Relaxed structures from a DFT study of a free-standing (-111) film of 5 cation layers cut from monoclinic (P21/c) Hf0.5Zr0.5O2; Hf and Zr in alternate planes, with 4 × (O added as a peroxide) on each face per 44 Å² cell

They can include metastable forms, forms that only their symmetry keeps from distorting, and reference structures, such as a clean host or a free molecule. Many lattices were held, and may come from another functional. Learned potentials proposed many of the starting structures, and made any amorphous part.

A film (10 Hf, 48 O and 10 Zr atoms), relaxed in r2SCAN+rVV10:
68
Lattice="6.7262 0 0 3.2387 6.5365 0 0 0 31" pbc="T T F"
O 2.424 4.618 7.002
O 5.793 2.469 7.345
O 4.286 6.388 7.77
O 8.332 3.819 7.91
O 5.569 3.576 8.288
O 7.162 6.254 8.432
Zr 3.529 4.358 8.638
O 3.26 6.495 8.823
O 3.442 2.243 8.906
Hf 5.368 1.551 9.099
Zr 2.126 0.781 9.34
Hf 7.14 4.36 9.547
O 7.321 2.248 9.814
O 7.416 6.507 9.885
O 5.221 5.27 10.058
O 2.339 4.436 10.385
O 5.155 2.033 11.099
O 2.333 1.103 11.474
O 6.892 4.188 11.702
Zr 7.095 2.007 12.013
O 3.417 6.484 12
Hf 5.368 5.591 12.219
Zr 8.859 4.948 12.386
O 4.088 4.06 12.625
Hf 3.857 2.023 12.677
O 7.327 6.381 12.945
O 1.904 2.928 13.204
O 5.804 2.029 13.584
O 5.134 6.113 14.207
O 9.085 5.265 14.599
O 3.62 1.832 14.822
Zr 7.1 6.167 15.12
O 6.897 4.113 15.155
Hf 2.126 3.25 15.366
Zr 5.598 2.58 15.563
O 0.85 1.691 15.745
Hf 3.86 6.192 15.807
O 4.082 4.008 16.106
O 5.382 0.558 16.344
O 5.802 6.216 16.71
O 1.891 3.756 17.341
O 5.839 2.894 17.741
O 3.616 5.995 17.975
O 3.654 1.747 18.265
Zr 3.859 3.8 18.259
Hf 5.598 0.877 18.522
Zr 2.351 0.246 18.704
Hf 7.358 3.812 18.93
O 7.569 5.861 18.903
O 7.531 1.641 19.25
O 5.411 4.725 19.46
O 2.546 3.77 19.83
O 5.341 1.386 20.504
O 2.513 0.549 20.892
O 7.106 3.602 21.126
O 3.553 5.841 21.069
Zr 7.222 1.463 21.443
Hf 5.587 5.022 21.555
Zr 2.365 4.251 21.867
O 4.308 3.509 21.962
Hf 4.105 1.431 22.198
O 7.758 5.891 22.169
O 3.885 6.004 22.519
O 2.137 2.224 22.68
O 6.047 1.739 23.044
O 6.637 5.908 23.132
O 1.925 3.327 23.618
O 4.997 1.496 23.998

A film (10 Hf, 48 O and 10 Zr atoms), relaxed in r2SCAN+rVV10:
68
Lattice="6.7262 0 0 3.2387 6.5365 0 0 0 31" pbc="T T F"
O 2.381 4.663 6.979
O 0.993 0 7.641
O 8.376 3.83 7.933
O 3.512 2.018 8.009
O 6.903 6.088 8.231
O 5.51 3.581 8.411
Zr 3.547 4.519 8.597
O 6.659 0.106 8.656
Hf 5.399 1.738 9.148
Zr 2.11 0.804 9.253
O 3.405 2.508 9.41
Hf 7.073 4.427 9.498
O 4.134 0.047 9.554
O 7.35 2.294 9.809
O 5.137 5.456 10.083
O 9.033 4.669 10.343
O 5.201 1.871 11.115
O 2.37 1.139 11.484
O 6.865 4.22 11.647
Zr 7.142 2.033 12.018
O 0.212 0.003 12.137
Hf 5.381 5.643 12.229
Zr 8.872 4.98 12.347
O 4.093 4.06 12.494
Hf 3.869 2.042 12.702
O 7.349 6.391 12.964
O 1.918 2.978 13.207
O 5.819 2.137 13.576
O 5.17 6.058 14.235
O 9.115 5.266 14.618
O 3.638 1.837 14.816
Zr 7.13 6.159 15.135
O 6.933 4.121 15.222
Hf 2.149 3.263 15.384
Zr 5.626 2.579 15.575
O 0.873 1.684 15.714
Hf 3.887 6.189 15.825
O 4.11 4 16.127
O 5.407 0.566 16.358
O 5.828 6.24 16.727
O 1.924 3.724 17.367
O 5.871 2.885 17.763
O 3.642 5.986 17.988
O 3.688 1.739 18.302
Zr 3.889 3.788 18.28
Hf 5.627 0.869 18.545
Zr 2.381 0.235 18.724
O 7.6 5.846 18.911
Hf 7.388 3.8 18.954
O 0.835 1.627 19.273
O 5.441 4.716 19.482
O 2.576 3.764 19.853
O 5.374 1.367 20.528
O 2.544 0.535 20.917
O 7.136 3.586 21.148
O 3.585 5.826 21.097
Zr 7.255 1.447 21.468
Hf 5.618 5.008 21.579
Zr 2.396 4.236 21.891
O 4.339 3.494 21.984
Hf 4.136 1.416 22.222
O 7.787 5.875 22.191
O 3.916 5.988 22.547
O 2.168 2.209 22.705
O 6.078 1.724 23.067
O 6.668 5.892 23.156
O 1.955 3.313 23.643
O 5.029 1.471 24.021

A film (10 Hf, 48 O and 10 Zr atoms), relaxed in r2SCAN+rVV10:
68
Lattice="6.7262 0 0 3.2387 6.5365 0 0 0 30.9" pbc="T T F"
O 2.411 4.864 6.987
O 7.107 0.937 7.651
O 8.349 3.949 7.821
O 3.452 2.097 7.906
O 6.572 6.072 7.951
O 5.474 3.58 8.3
Zr 3.53 4.453 8.594
O 0.044 0.076 8.818
Hf 5.422 1.697 8.959
O 4.069 0.017 9.146
Zr 2.032 0.868 9.146
O 3.406 2.472 9.343
Hf 7.002 4.465 9.38
O 7.332 2.382 9.773
O 5.137 5.449 9.993
O 8.99 4.73 10.242
O 5.185 1.781 10.966
O 2.352 1.126 11.339
O 6.845 4.243 11.553
Zr 7.112 2.034 11.895
O 0.2 0.004 12.082
Hf 5.358 5.643 12.131
O 4.065 4.048 12.331
Zr 8.843 4.984 12.262
Hf 3.861 2.035 12.565
O 7.325 6.397 12.871
O 1.904 2.967 13.086
O 5.783 2.178 13.448
O 5.152 6.018 14.141
O 9.094 5.248 14.511
O 3.617 1.825 14.696
Zr 7.104 6.148 15.031
O 6.917 4.108 15.125
Hf 2.129 3.242 15.27
Zr 5.602 2.566 15.458
O 0.846 1.664 15.579
Hf 3.863 6.172 15.721
O 4.088 3.983 16.02
O 5.385 0.555 16.247
O 5.803 6.236 16.622
O 1.906 3.694 17.257
O 5.851 2.867 17.652
O 3.618 5.967 17.879
O 3.669 1.719 18.2
Zr 3.87 3.766 18.171
Hf 5.605 0.852 18.436
Zr 2.359 0.216 18.619
Hf 7.368 3.781 18.843
O 7.58 5.826 18.798
O 0.814 1.608 19.164
O 5.421 4.699 19.373
O 2.556 3.746 19.744
O 5.353 1.35 20.42
O 2.525 0.519 20.809
O 7.116 3.57 21.037
O 3.567 5.811 20.984
Zr 7.234 1.431 21.358
Hf 5.599 4.992 21.47
Zr 2.377 4.221 21.779
O 4.319 3.479 21.875
Hf 4.116 1.401 22.114
O 7.767 5.86 22.083
O 3.895 5.972 22.434
O 2.148 2.194 22.593
O 6.059 1.708 22.959
O 6.647 5.877 23.048
O 1.934 3.298 23.531
O 5.009 1.46 23.913
